Relaxed structures from a DFT study of the intrinsic stacking fault on (111) in a random zinc-blende Cd0.5Mg0.5Te alloy

They can include metastable forms and reference structures, such as a clean host or a free molecule. Learned potentials proposed many of the starting structures, and made any amorphous part.

The alloy (36 Cd, 36 Mg and 72 Te atoms), relaxed in r2SCAN:
144
Lattice="13.8125 -7.9747 0 0 15.9493 0 -2.3021 1.3291 22.5662" pbc="T T T"
Mg 2.317 -1.322 0.486
Mg 6.893 -1.323 0.497
Cd 11.495 -1.33 0.501
Mg 4.597 2.645 0.474
Cd 0.009 2.658 0.478
Cd 9.197 2.654 0.482
Mg 2.307 6.639 0.474
Mg 6.908 6.65 0.485
Cd 11.504 6.655 0.489
Cd 0.007 10.641 0.489
Cd 4.61 10.642 0.495
Mg 9.2 10.629 0.501
Te 2.331 -1.337 3.292
Te 6.907 -1.332 3.306
Te 11.478 -1.345 3.343
Te 4.606 2.617 3.28
Te 9.21 2.615 3.321
Te -0.031 2.674 3.317
Te 2.309 6.653 3.276
Te 6.938 6.658 3.29
Te 11.475 6.662 3.328
Te 9.2 10.633 3.31
Te 0.029 10.658 3.327
Te 4.612 10.676 3.338
Mg 6.922 -3.975 4.239
Mg 11.488 -3.992 4.24
Cd 0.01 -0.007 4.246
Mg 4.611 -0.014 4.236
Cd 2.311 3.985 4.238
Cd 6.9 3.985 4.249
Cd 4.616 7.984 4.25
Mg 2.311 11.981 4.247
Mg 9.192 -0.019 4.254
Cd 11.505 3.986 4.267
Cd -0.003 7.975 4.252
Mg 9.197 7.996 4.258
Te 11.498 -4.02 7.042
Te 4.643 -0.026 7.039
Te 6.881 11.947 7.045
Te 2.335 11.99 7.047
Te 9.207 0.022 7.057
Te 2.308 3.989 7.071
Te 6.937 3.965 7.09
Te 11.477 3.97 7.107
Te -0.023 7.999 7.088
Te 4.64 7.996 7.087
Te 9.2 7.978 7.062
Te -0.031 15.96 7.084
Mg 4.618 -2.655 8.007
Cd 9.196 -2.659 8.012
Cd 2.323 1.306 7.993
Mg 6.906 1.316 7.995
Mg 11.493 1.324 8.015
Cd -0.016 5.315 8.012
Cd 4.624 5.319 8.018
Mg 9.203 5.336 7.992
Cd 2.309 9.32 8.024
Mg 6.928 9.318 8.011
Mg 11.488 9.3 7.998
Cd 0.001 13.281 8.014
Te 4.648 -2.685 10.808
Te 2.305 1.314 10.829
Te 6.911 1.281 10.794
Te 11.546 1.302 10.814
Te 9.2 5.314 10.792
Te 6.908 9.349 10.812
Te 11.47 9.324 10.795
Te 9.208 -2.659 10.86
Te 4.582 5.334 10.856
Te -0.005 5.352 10.852
Te 2.311 9.309 10.869
Te 0.005 13.252 10.853
Cd 9.216 2.643 11.75
Mg 9.202 -5.31 11.77
Mg 6.908 -1.341 11.772
Mg 11.499 -1.332 11.762
Cd -0.013 2.659 11.751
Cd 4.624 2.652 11.772
Mg 2.293 6.655 11.765
Cd 6.912 6.67 11.776
Cd 11.51 6.653 11.763
Mg 0 10.61 11.768
Mg 4.608 10.633 11.768
Cd 2.327 14.593 11.781
Te 6.901 -1.333 14.577
Te 11.475 -1.313 14.563
Te 4.613 2.621 14.608
Te 9.212 2.625 14.588
Te -0.007 2.656 14.587
Te 2.332 6.66 14.564
Te 6.911 6.682 14.618
Te 11.481 6.67 14.6
Te 4.605 10.635 14.574
Te 9.169 10.619 14.571
Te 0.032 10.651 14.567
Te 2.34 14.594 14.622
Cd 11.486 -3.984 15.53
Mg 4.62 -0.018 15.536
Mg 9.19 -0.015 15.519
Cd 2.309 3.993 15.535
Cd 6.913 3.997 15.537
Cd 11.517 3.986 15.528
Cd -0.003 7.973 15.514
Mg 4.603 7.991 15.507
Mg 9.204 7.994 15.541
Mg 2.319 11.946 15.526
Mg 6.893 11.967 15.49
Cd 0.013 15.935 15.545
Te 4.599 0.042 18.334
Te 9.171 0.018 18.316
Te 4.602 7.971 18.304
Te 9.245 7.965 18.34
Te 2.274 11.978 18.326
Te 6.896 11.965 18.288
Te 11.534 -4.007 18.371
Te 0.007 0.003 18.39
Te 2.272 3.965 18.376
Te 6.937 3.974 18.38
Te 11.515 4.024 18.37
Te -0.008 7.94 18.351
Cd 9.204 -2.655 19.275
Cd 4.599 -2.643 19.287
Mg 2.304 1.321 19.304
Mg 6.896 1.325 19.289
Cd 11.497 1.334 19.282
Mg -0.003 5.309 19.3
Cd 4.602 5.309 19.295
Mg 9.21 5.329 19.281
Cd 2.3 9.309 19.295
Cd 6.915 9.303 19.278
Mg 11.515 9.298 19.292
Mg 0.004 13.299 19.288
Te 9.177 -2.678 22.115
Te 4.634 -2.635 22.13
Te 2.307 1.327 22.113
Te 6.869 1.308 22.087
Te 11.526 1.312 22.127
Te 0.029 5.33 22.102
Te 4.569 5.336 22.14
Te 9.202 5.319 22.081
Te 2.304 9.285 22.137
Te 6.876 9.325 22.12
Te 11.54 9.285 22.095
Te 0.01 13.327 22.088

The alloy (36 Cd, 36 Mg and 72 Te atoms), relaxed in r2SCAN:
144
Lattice="13.8125 -7.9747 0 0 15.9493 0 0 -2.6582 22.5664" pbc="T T T"
Mg 9.192 -5.316 0.498
Cd 13.806 -5.325 0.494
Cd 2.309 -1.326 0.471
Mg 6.905 -1.33 0.475
Cd 11.484 -1.329 0.489
Mg 4.602 2.656 0.471
Mg 9.216 2.658 0.479
Cd 13.799 2.675 0.487
Cd 2.309 6.641 0.491
Mg 11.509 6.641 0.502
Cd 6.917 6.652 0.497
Mg 4.611 10.647 0.496
Te 9.208 -5.321 3.308
Te 13.783 -5.333 3.336
Te 6.909 -1.369 3.281
Te 11.507 -1.37 3.326
Te 2.27 -1.312 3.311
Te 4.61 2.665 3.273
Te 9.241 2.668 3.285
Te 13.776 2.677 3.327
Te 11.503 6.646 3.309
Te 2.33 6.666 3.33
Te 6.915 6.689 3.341
Te 4.631 10.625 3.3
Mg 13.791 -7.979 4.239
Mg 6.914 -4 4.238
Cd 4.612 -0.002 4.235
Cd 6.919 3.995 4.246
Mg 4.612 7.99 4.249
Mg 9.226 7.986 4.241
Cd 2.31 11.958 4.246
Mg 11.495 -4.008 4.25
Cd 9.199 0 4.256
Cd 13.807 0 4.265
Cd 2.3 3.984 4.255
Mg 11.497 4.008 4.257
Te 13.801 -8.007 7.042
Te 6.946 -4.014 7.04
Te 4.638 8.001 7.049
Te 9.184 7.959 7.046
Te 11.51 -3.966 7.054
Te 4.61 0.001 7.069
Te 9.238 -0.023 7.095
Te 13.78 -0.017 7.105
Te 2.28 4.009 7.09
Te 6.942 4.007 7.084
Te 11.502 3.99 7.061
Te 2.271 11.973 7.084
Cd 11.499 -6.646 8.011
Cd 4.625 -2.681 7.993
Mg 9.21 -2.673 7.996
Mg 13.796 -2.663 8.013
Cd 2.286 1.326 8.015
Cd 6.924 1.331 8.019
Mg 11.506 1.349 7.993
Cd 4.613 5.33 8.024
Mg 9.23 5.329 8.009
Mg 13.789 5.313 7.998
Cd 2.304 9.294 8.013
Mg 6.921 9.306 8.008
Te 4.607 -2.671 10.829
Te 9.213 -2.705 10.795
Te 11.502 1.329 10.792
Te 0.035 5.29 10.812
Te 13.771 5.339 10.795
Te 9.209 5.363 10.81
Te 6.949 9.278 10.809
Te 11.51 -6.645 10.86
Te 6.882 1.347 10.856
Te 2.297 1.366 10.855
Te 4.613 5.323 10.869
Te 2.308 9.266 10.852
Cd 11.518 -1.343 11.749
Mg 9.209 -5.328 11.773
Mg 13.8 -5.317 11.761
Cd 2.288 -1.328 11.753
Cd 6.926 -1.335 11.774
Mg 4.595 2.67 11.767
Cd 9.212 2.684 11.774
Mg 2.301 6.624 11.767
Mg 6.91 6.646 11.769
Mg 11.502 6.654 11.769
Cd 0.001 10.642 11.761
Cd 4.628 10.609 11.78
Te 9.204 -5.325 14.578
Te 13.777 -5.301 14.562
Te 6.918 -1.37 14.61
Te 11.516 -1.365 14.588
Te 2.298 -1.334 14.59
Te 4.638 2.674 14.566
Te 9.213 2.692 14.615
Te 13.787 2.682 14.598
Te 6.908 6.644 14.575
Te 11.47 6.631 14.57
Te 2.332 6.663 14.566
Te 4.644 10.61 14.622
Cd 13.789 -7.973 15.525
Mg 6.926 -4.008 15.541
Mg 11.491 -4.004 15.519
Cd 4.614 0.007 15.534
Cd 9.219 0.007 15.535
Cd 2.3 3.984 15.514
Mg 6.909 4.002 15.515
Mg 11.506 4.003 15.533
Cd 0.006 7.976 15.529
Mg 4.622 7.96 15.516
Mg 9.195 7.977 15.495
Cd 2.316 11.946 15.553
Te 11.469 -3.969 18.316
Te 6.906 -3.948 18.341
Te 6.911 3.984 18.315
Te 11.547 3.974 18.329
Te 4.573 7.997 18.312
Te 9.196 7.975 18.294
Te 0.021 -0.019 18.366
Te 4.577 -0.017 18.374
Te 9.243 -0.013 18.378
Te 2.294 3.954 18.351
Te 0.001 8.017 18.372
Te 2.308 11.964 18.399
Cd 11.506 -6.644 19.274
Mg 4.608 -2.662 19.296
Mg 9.2 -2.658 19.301
Cd 13.798 -2.651 19.27
Mg 2.296 1.322 19.293
Cd 6.908 1.322 19.3
Mg 11.511 1.345 19.295
Cd 4.603 5.326 19.279
Cd 9.225 5.313 19.288
Mg 2.305 9.31 19.293
Cd 6.897 9.315 19.291
Mg 0 13.286 19.285
Te 11.474 -6.664 22.114
Te 13.802 -2.66 22.112
Te 4.636 -2.643 22.1
Te 9.171 -2.638 22.102
Te 2.319 1.311 22.096
Te 6.909 1.309 22.145
Te 11.476 1.356 22.098
Te 9.242 5.337 22.131
Te 13.781 5.293 22.087
Te 4.613 5.353 22.118
Te 2.331 9.285 22.095
Te 6.907 9.307 22.139

The alloy (36 Cd, 36 Mg and 72 Te atoms), relaxed in r2SCAN:
144
Lattice="13.8125 -7.9747 0 0 15.9493 0 2.3021 1.3291 22.5662" pbc="T T T"
Mg 13.808 -5.324 0.5
Mg 6.918 -1.314 0.491
Mg 11.487 -1.327 0.503
Mg 9.215 2.647 0.473
Cd 4.602 2.659 0.478
Cd 13.793 2.661 0.483
Cd 2.291 6.635 0.498
Mg 6.912 6.65 0.476
Mg 11.516 6.646 0.481
Cd 4.605 10.64 0.493
Cd 9.217 10.637 0.493
Cd 2.291 14.63 0.481
Te 13.804 -5.317 3.308
Te 6.934 -1.337 3.296
Te 11.508 -1.333 3.31
Te 9.212 2.616 3.28
Te 13.811 2.619 3.321
Te 4.569 2.673 3.318
Te 2.271 6.628 3.341
Te 6.913 6.655 3.278
Te 11.541 6.657 3.286
Te 4.631 10.657 3.331
Te 9.215 10.675 3.337
Te 2.265 14.638 3.321
Mg 11.525 -3.977 4.239
Cd 4.611 -0.009 4.245
Mg 9.215 -0.013 4.24
Mg 13.796 -0.018 4.25
Mg 2.279 3.982 4.242
Cd 6.914 3.984 4.233
Mg 6.914 11.979 4.248
Cd 11.502 3.987 4.253
Cd 4.601 7.973 4.255
Cd 9.221 7.984 4.251
Mg 13.799 7.995 4.255
Cd 2.295 11.964 4.265
Te 11.486 -4.002 7.045
Te 9.248 -0.026 7.042
Te 2.29 3.955 7.044
Te 6.94 11.989 7.048
Te 4.573 0.01 7.083
Te 13.812 0.023 7.054
Te 6.912 3.988 7.068
Te 11.541 3.965 7.093
Te 4.583 7.999 7.09
Te 9.245 7.996 7.088
Te 13.805 7.978 7.06
Te 2.269 11.946 7.105
Mg 9.223 -2.656 8.008
Cd 13.8 -2.657 8.011
Mg 2.279 1.326 7.999
Cd 6.926 1.306 7.993
Mg 11.511 1.315 7.995
Cd 4.589 5.314 8.013
Cd 9.226 5.318 8.018
Mg 13.808 5.338 7.992
Mg 2.285 9.3 8.013
Cd 6.915 9.319 8.026
Mg 11.533 9.317 8.01
Cd 4.606 13.281 8.014
Te 9.25 -2.685 10.809
Te 2.26 1.349 10.796
Te 6.908 1.314 10.829
Te 11.513 1.28 10.795
Te 13.803 5.315 10.792
Te 2.336 9.277 10.811
Te 11.51 9.348 10.811
Te 13.811 -2.659 10.859
Te 9.184 5.334 10.856
Te 4.598 5.352 10.853
Te 6.915 9.31 10.872
Te 4.609 13.252 10.853
Cd 13.819 2.643 11.747
Mg 13.803 -5.31 11.769
Cd 6.929 -1.355 11.783
Mg 11.511 -1.343 11.773
Cd 4.59 2.658 11.752
Cd 9.227 2.652 11.772
Mg 2.289 6.644 11.759
Mg 6.896 6.656 11.767
Cd 11.514 6.67 11.776
Mg 4.602 10.61 11.768
Mg 9.212 10.634 11.772
Cd 2.301 14.628 11.762
Te 13.773 -5.333 14.569
Te 6.947 -1.351 14.625
Te 11.507 -1.339 14.577
Te 9.22 2.623 14.608
Te 13.818 2.623 14.586
Te 4.602 2.656 14.588
Te 2.268 6.663 14.559
Te 6.939 6.662 14.566
Te 11.517 6.68 14.617
Te 9.215 10.636 14.578
Te 4.635 10.652 14.566
Te 2.276 14.644 14.599
Mg 11.504 -3.984 15.504
Mg 9.23 -0.015 15.534
Mg 13.794 -0.017 15.516
Cd 2.278 3.99 15.519
Cd 6.917 3.996 15.538
Cd 11.522 3.994 15.537
Cd 4.602 7.974 15.514
Mg 9.212 7.992 15.509
Mg 13.81 7.991 15.538
Mg 6.925 11.947 15.52
Cd 2.307 11.962 15.529
Cd 4.617 -0.013 15.55
Te 11.511 -3.985 18.306
Te 9.211 0.047 18.332
Te 13.769 0.016 18.312
Te 9.211 7.973 18.306
Te 13.852 7.96 18.336
Te 6.876 11.979 18.317
Te 4.607 0.004 18.397
Te 2.323 3.967 18.359
Te 6.88 3.971 18.379
Te 11.547 3.971 18.381
Te 4.592 7.94 18.351
Te 2.301 11.998 18.371
Cd 13.818 -2.652 19.291
Cd 9.202 -2.642 19.272
Mg 2.303 1.327 19.293
Mg 6.91 1.323 19.29
Mg 11.504 1.326 19.308
Mg 4.597 5.308 19.289
Cd 9.213 5.31 19.294
Mg 13.815 5.328 19.299
Cd 2.284 9.307 19.276
Cd 6.902 9.308 19.285
Cd 11.526 9.299 19.288
Mg 4.605 13.297 19.28
Te 9.216 -2.621 22.111
Te 13.842 -2.637 22.135
Te 6.936 1.31 22.093
Te 11.511 1.328 22.113
Te 2.267 1.352 22.097
Te 4.57 5.293 22.09
Te 9.237 5.332 22.139
Te 13.777 5.341 22.103
Te 2.262 9.283 22.119
Te 6.923 9.288 22.126
Te 11.516 9.283 22.13
Te 4.596 13.29 22.081

The alloy (36 Cd, 36 Mg and 72 Te atoms), relaxed in r2SCAN:
144
Lattice="13.8125 -7.9747 0 0 15.9493 0 0 -2.6582 22.5654" pbc="T T T"
Mg 11.509 -6.642 0.502
Mg 4.605 -2.652 0.483
Mg 9.204 -2.653 0.489
Cd 13.803 -2.673 0.475
Cd 2.31 1.328 0.46
Mg 6.906 1.33 0.469
Cd 11.482 1.341 0.471
Mg 4.611 5.309 0.485
Mg 9.202 5.32 0.489
Cd 13.804 5.325 0.474
Cd 2.308 9.314 0.482
Cd 6.918 9.31 0.489
Te 11.505 -6.643 3.309
Te 4.635 -2.683 3.282
Te 9.208 -2.693 3.292
Te 13.775 -2.678 3.314
Te 2.272 1.313 3.303
Te 6.912 1.337 3.271
Te 11.504 1.368 3.313
Te 9.243 5.346 3.291
Te 13.784 5.335 3.317
Te 4.605 5.35 3.285
Te 2.327 9.287 3.323
Te 6.915 9.302 3.34
Mg 13.793 -7.968 4.236
Mg 6.914 -3.994 4.241
Mg 11.495 -4.003 4.248
Cd 4.605 -0.005 4.234
Cd 2.308 3.989 4.246
Cd 6.917 4.005 4.244
Mg 4.62 7.977 4.249
Mg 9.216 7.981 4.241
Cd 2.298 11.968 4.246
Cd 9.207 -0.015 4.253
Cd 13.805 -0.001 4.257
Mg 11.503 4.003 4.254
Te 13.802 -7.998 7.042
Te 6.94 -4.011 7.047
Te 9.185 7.96 7.049
Te 11.51 -3.966 7.054
Te 4.606 0.001 7.071
Te 9.239 -0.026 7.095
Te 13.783 -0.016 7.1
Te 2.285 4.012 7.085
Te 6.941 4.008 7.084
Te 11.504 3.99 7.062
Te 4.636 7.995 7.051
Te 2.269 11.978 7.086
Cd 11.499 -6.644 8.014
Cd 4.621 -2.677 8.001
Mg 9.209 -2.675 7.993
Mg 13.798 -2.662 8.005
Cd 2.288 1.332 8.018
Cd 6.923 1.329 8.016
Mg 11.508 1.347 7.985
Cd 4.614 5.328 8.032
Mg 9.23 5.328 8.004
Mg 13.788 5.321 7.993
Cd 2.304 9.297 8.011
Mg 6.918 9.306 8.002
Te 4.605 -2.672 10.835
Te 9.213 -2.708 10.793
Te 11.503 1.326 10.787
Te 0.034 5.29 10.805
Te 13.771 5.34 10.791
Te 9.209 5.361 10.807
Te 2.308 9.265 10.849
Te 6.948 9.276 10.805
Te 11.508 -6.646 10.861
Te 6.883 1.346 10.853
Te 2.296 1.366 10.857
Te 4.614 5.32 10.875
Cd 11.518 -1.345 11.747
Mg 9.207 -5.329 11.772
Mg 13.799 -5.316 11.758
Cd 2.286 -1.329 11.756
Cd 6.928 -1.336 11.772
Mg 4.597 2.666 11.768
Cd 9.214 2.682 11.771
Mg 2.299 6.623 11.763
Mg 6.912 6.646 11.769
Mg 11.501 6.652 11.767
Cd -0.001 10.643 11.756
Cd 4.629 10.605 11.781
Te 9.204 -5.324 14.577
Te 13.776 -5.298 14.559
Te 6.917 -1.367 14.608
Te 11.516 -1.364 14.586
Te 2.297 -1.331 14.592
Te 4.638 2.673 14.566
Te 9.215 2.691 14.613
Te 13.786 2.684 14.593
Te 6.909 6.646 14.576
Te 11.47 6.633 14.568
Te 2.333 6.665 14.561
Te 4.643 10.609 14.623
Cd 13.787 -7.969 15.524
Mg 6.925 -4.006 15.535
Mg 11.491 -4.004 15.517
Cd 4.615 0.007 15.539
Cd 9.217 0.007 15.537
Cd 2.299 3.987 15.508
Mg 6.911 4.002 15.51
Mg 11.507 4.005 15.53
Cd 0.007 7.977 15.523
Mg 4.621 7.959 15.52
Mg 9.196 7.977 15.497
Cd 2.315 11.948 15.55
Te 11.47 -3.975 18.315
Te 6.905 -3.948 18.333
Te 2.294 3.953 18.344
Te 6.913 3.979 18.309
Te 11.549 3.973 18.326
Te 4.571 7.991 18.319
Te 9.198 7.971 18.297
Te 0.02 -0.018 18.366
Te 4.58 -0.02 18.38
Te 9.24 -0.018 18.381
Te 0.004 8.013 18.365
Te 2.307 11.963 18.396
Cd 11.505 -6.647 19.281
Mg 4.607 -2.667 19.29
Mg 9.2 -2.665 19.294
Cd 13.798 -2.654 19.263
Mg 2.297 1.322 19.283
Cd 6.909 1.32 19.304
Mg 11.513 1.341 19.274
Cd 4.605 5.319 19.274
Cd 9.224 5.309 19.282
Mg 2.302 9.309 19.288
Cd 6.897 9.315 19.278
Mg 0.001 13.286 19.277
Te 11.468 -6.665 22.121
Te 4.637 -2.676 22.093
Te 9.17 -2.682 22.093
Te 13.801 -2.654 22.101
Te 2.331 1.351 22.081
Te 11.475 1.355 22.071
Te 4.615 5.287 22.11
Te 9.241 5.303 22.123
Te 13.779 5.345 22.076
Te 2.327 9.328 22.088
Te 6.905 9.334 22.119
Te 6.91 1.33 22.151

The alloy (36 Cd, 36 Mg and 72 Te atoms), relaxed in r2SCAN:
144
Lattice="13.8125 -7.9747 0 0 15.9493 0 2.3021 1.3291 22.5652" pbc="T T T"
Cd 13.805 -2.672 0.501
Mg 9.203 -2.649 0.494
Cd 2.307 1.329 0.469
Mg 6.903 1.328 0.478
Cd 11.481 1.332 0.479
Mg 4.608 5.307 0.484
Mg 9.202 5.317 0.474
Cd 13.81 5.325 0.469
Cd 2.303 9.315 0.473
Cd 6.919 9.314 0.474
Mg 11.513 9.308 0.488
Mg 4.604 13.299 0.484
Te 9.215 -2.66 3.3
Te 13.806 -2.661 3.35
Te 2.275 1.345 3.314
Te 6.937 1.305 3.281
Te 11.505 1.294 3.323
Te 4.57 5.3 3.283
Te 9.213 5.324 3.275
Te 13.812 5.353 3.31
Te 2.265 9.29 3.312
Te 6.91 9.339 3.319
Te 11.547 9.332 3.289
Te 4.63 13.271 3.284
Mg 11.503 -3.982 4.241
Cd 4.601 -0.001 4.237
Mg 9.207 -0.018 4.242
Mg 2.294 3.989 4.243
Cd 6.9 3.984 4.233
Cd 4.603 7.973 4.247
Cd 9.227 7.989 4.248
Mg 6.92 11.98 4.243
Mg 13.802 -0.011 4.251
Cd 11.512 3.979 4.256
Mg 13.808 7.989 4.251
Cd 2.304 11.964 4.258
Te 11.482 -4.002 7.049
Te 9.241 -0.027 7.047
Te 2.293 3.962 7.047
Te 6.938 11.985 7.046
Te 4.571 0.012 7.078
Te 13.814 0.022 7.058
Te 6.908 3.988 7.07
Te 11.542 3.964 7.098
Te 4.585 7.997 7.086
Te 9.245 7.995 7.088
Te 13.806 7.977 7.06
Te 2.275 11.948 7.099
Mg 9.218 -2.657 8.006
Cd 13.799 -2.658 8.011
Mg 2.279 1.33 7.991
Cd 6.921 1.308 7.998
Mg 11.51 1.313 7.991
Cd 4.591 5.318 8.021
Cd 9.225 5.316 8.018
Mg 13.811 5.336 7.986
Mg 2.289 9.301 8.007
Cd 6.915 9.317 8.027
Mg 11.533 9.316 8.006
Cd 4.608 13.284 8.012
Te 9.25 -2.686 10.808
Te 6.907 1.315 10.832
Te 11.514 1.28 10.792
Te 2.262 1.352 10.79
Te 13.806 5.314 10.787
Te 2.337 9.279 10.807
Te 11.512 9.348 10.808
Te 4.61 13.254 10.849
Te 13.811 -2.659 10.859
Te 9.185 5.334 10.854
Te 4.6 5.354 10.859
Te 6.917 9.309 10.871
Cd 13.82 2.643 11.746
Mg 13.805 -5.31 11.767
Cd 6.931 -1.356 11.781
Mg 11.51 -1.342 11.772
Cd 4.588 2.659 11.755
Cd 9.229 2.652 11.771
Mg 2.288 6.647 11.757
Mg 6.9 6.656 11.768
Cd 11.517 6.669 11.771
Mg 4.603 10.611 11.763
Mg 9.215 10.632 11.771
Cd 2.302 14.63 11.757
Te 13.771 -5.332 14.569
Te 6.944 -1.355 14.622
Te 11.504 -1.339 14.576
Te 9.218 2.62 14.608
Te 13.816 2.623 14.585
Te 4.598 2.656 14.591
Te 2.265 6.663 14.557
Te 6.94 6.659 14.566
Te 11.516 6.678 14.613
Te 9.211 10.631 14.578
Te 4.635 10.652 14.561
Te 2.275 14.644 14.594
Mg 11.499 -3.986 15.499
Cd 4.617 -0.015 15.548
Mg 9.226 -0.018 15.534
Mg 13.791 -0.018 15.515
Cd 2.275 3.992 15.523
Cd 6.915 3.993 15.539
Cd 11.519 3.994 15.538
Cd 4.601 7.973 15.507
Mg 9.212 7.988 15.512
Mg 13.808 7.99 15.532
Mg 6.923 11.945 15.52
Cd 2.308 11.962 15.524
Te 11.504 -3.987 18.3
Te 9.206 0.045 18.331
Te 13.771 0.014 18.312
Te 4.597 7.942 18.343
Te 9.216 7.967 18.311
Te 13.853 7.959 18.329
Te 6.877 11.978 18.319
Te 4.612 0.002 18.394
Te 2.32 3.973 18.364
Te 6.879 3.969 18.38
Te 11.544 3.973 18.382
Te 2.307 12 18.366
Cd 13.81 -2.653 19.287
Cd 9.201 -2.642 19.276
Mg 2.306 1.326 19.272
Mg 6.909 1.323 19.294
Mg 11.502 1.326 19.291
Mg 4.596 5.311 19.283
Cd 9.209 5.307 19.303
Mg 13.818 5.326 19.282
Cd 2.287 9.306 19.26
Cd 6.907 9.307 19.277
Cd 11.529 9.299 19.281
Mg 4.607 13.297 19.282
Te 13.774 -2.67 22.129
Te 9.208 -2.621 22.116
Te 6.936 1.314 22.098
Te 11.469 1.307 22.089
Te 2.274 1.357 22.069
Te 4.627 5.338 22.081
Te 13.782 5.334 22.082
Te 2.288 9.301 22.098
Te 6.914 9.274 22.114
Te 11.544 9.29 22.121
Te 4.633 13.316 22.081
Te 9.208 5.313 22.15

The alloy (36 Cd, 36 Mg and 72 Te atoms), relaxed in r2SCAN:
144
Lattice="13.8125 -7.9747 0 0 15.9493 0 -2.3021 1.3291 22.5656" pbc="T T T"
Mg 11.508 -6.643 0.487
Mg 4.608 -2.651 0.493
Mg 9.203 -2.649 0.501
Cd 2.317 1.323 0.463
Mg 6.906 1.325 0.484
Cd 11.48 1.336 0.466
Cd -0.007 5.301 0.478
Mg 4.613 5.307 0.478
Mg 9.201 5.317 0.483
Cd 2.31 9.318 0.478
Cd 6.925 9.311 0.482
Cd 0 13.295 0.47
Te 11.479 -6.627 3.289
Te 4.61 -2.66 3.297
Te 9.201 -2.654 3.309
Te 2.333 1.304 3.307
Te 6.906 1.293 3.289
Te 11.466 1.316 3.306
Te -0.035 5.298 3.318
Te 4.608 5.323 3.278
Te 9.205 5.356 3.285
Te 2.302 9.34 3.319
Te 6.943 9.333 3.329
Te 0.025 13.272 3.312
Mg 6.906 -3.969 4.238
Mg 11.485 -3.99 4.239
Mg 4.618 -0.018 4.238
Mg 9.192 -0.014 4.248
Cd 2.302 3.984 4.242
Cd 6.911 3.975 4.25
Cd -0.007 7.98 4.246
Mg 2.323 11.977 4.248
Cd -0.013 15.954 4.238
Cd 11.501 3.992 4.254
Cd 4.615 7.987 4.253
Mg 9.214 7.982 4.254
Te 11.497 -4.013 7.044
Te 4.638 -0.025 7.044
Te 6.879 11.951 7.047
Te 9.208 0.022 7.053
Te 2.304 3.989 7.078
Te 6.938 3.962 7.091
Te 11.479 3.972 7.096
Te -0.021 8 7.087
Te 4.637 7.994 7.093
Te 9.203 7.976 7.062
Te 2.334 11.986 7.05
Te -0.036 15.964 7.08
Mg 4.615 -2.655 8.006
Cd 9.194 -2.656 8.014
Cd 2.316 1.307 7.998
Mg 6.906 1.313 7.99
Mg 11.494 1.327 8.007
Cd -0.018 5.32 8.018
Cd 4.623 5.315 8.02
Mg 9.206 5.335 7.986
Cd 2.308 9.318 8.031
Mg 6.929 9.318 8.001
Mg 11.486 9.306 7.995
Cd 0 13.285 8.009
Te 11.468 -6.622 10.793
Te 2.302 1.315 10.833
Te 6.909 1.28 10.791
Te 11.543 1.304 10.807
Te 9.2 5.314 10.787
Te 6.907 9.35 10.805
Te 0.004 13.253 10.847
Te 4.645 13.264 10.808
Te 9.206 -2.657 10.861
Te 4.582 5.334 10.856
Te -0.007 5.354 10.857
Te 2.31 9.31 10.874
Cd 9.214 2.644 11.747
Mg 9.199 -5.309 11.768
Mg 6.905 -1.341 11.771
Mg 11.496 -1.327 11.76
Cd -0.016 2.66 11.755
Cd 4.624 2.651 11.771
Mg 2.294 6.655 11.767
Cd 6.912 6.672 11.772
Cd 11.509 6.655 11.756
Mg -0.004 10.611 11.764
Mg 4.61 10.633 11.769
Cd 2.324 14.592 11.78
Te 6.903 -1.338 14.576
Te 11.476 -1.312 14.56
Te 4.616 2.619 14.607
Te 9.214 2.622 14.586
Te -0.004 2.656 14.591
Te 2.336 6.659 14.565
Te 6.914 6.679 14.614
Te 11.485 6.669 14.593
Te 4.609 10.63 14.576
Te 9.169 10.619 14.57
Te 0.032 10.651 14.563
Te 2.34 14.594 14.622
Cd 11.485 -3.983 15.527
Mg 4.623 -0.02 15.531
Mg 9.19 -0.017 15.518
Cd 2.313 3.993 15.538
Cd 6.916 3.994 15.537
Cd 11.517 3.988 15.525
Cd -0.001 7.973 15.51
Mg 4.609 7.987 15.511
Mg 9.207 7.991 15.532
Mg 2.321 11.944 15.519
Mg 6.895 11.964 15.497
Cd 0.013 15.935 15.548
Te 4.602 0.04 18.328
Te 9.168 0.015 18.315
Te -0.008 7.942 18.346
Te 4.608 7.964 18.31
Te 9.25 7.961 18.328
Te 2.273 11.978 18.318
Te 6.894 11.962 18.298
Te 11.527 -4.003 18.369
Te 0.005 0.004 18.394
Te 2.276 3.968 18.379
Te 6.94 3.971 18.381
Te 11.514 4.027 18.367
Cd 9.201 -2.655 19.283
Cd 4.595 -2.643 19.282
Mg 2.306 1.321 19.287
Mg 6.895 1.324 19.29
Cd 11.497 1.335 19.265
Mg -0.006 5.309 19.284
Cd 4.607 5.304 19.304
Mg 9.211 5.329 19.28
Cd 2.303 9.308 19.28
Cd 6.921 9.297 19.274
Mg 11.513 9.3 19.282
Mg 0.004 13.299 19.279
Te 11.483 -6.619 22.083
Te 9.164 -2.673 22.124
Te 4.606 -2.624 22.123
Te 2.341 1.308 22.089
Te 6.864 1.304 22.087
Te 11.502 1.333 22.103
Te 0.029 5.334 22.082
Te 9.176 5.34 22.079
Te 2.316 9.275 22.116
Te 6.94 9.286 22.113
Te 0.035 13.317 22.076
Te 4.609 5.309 22.152
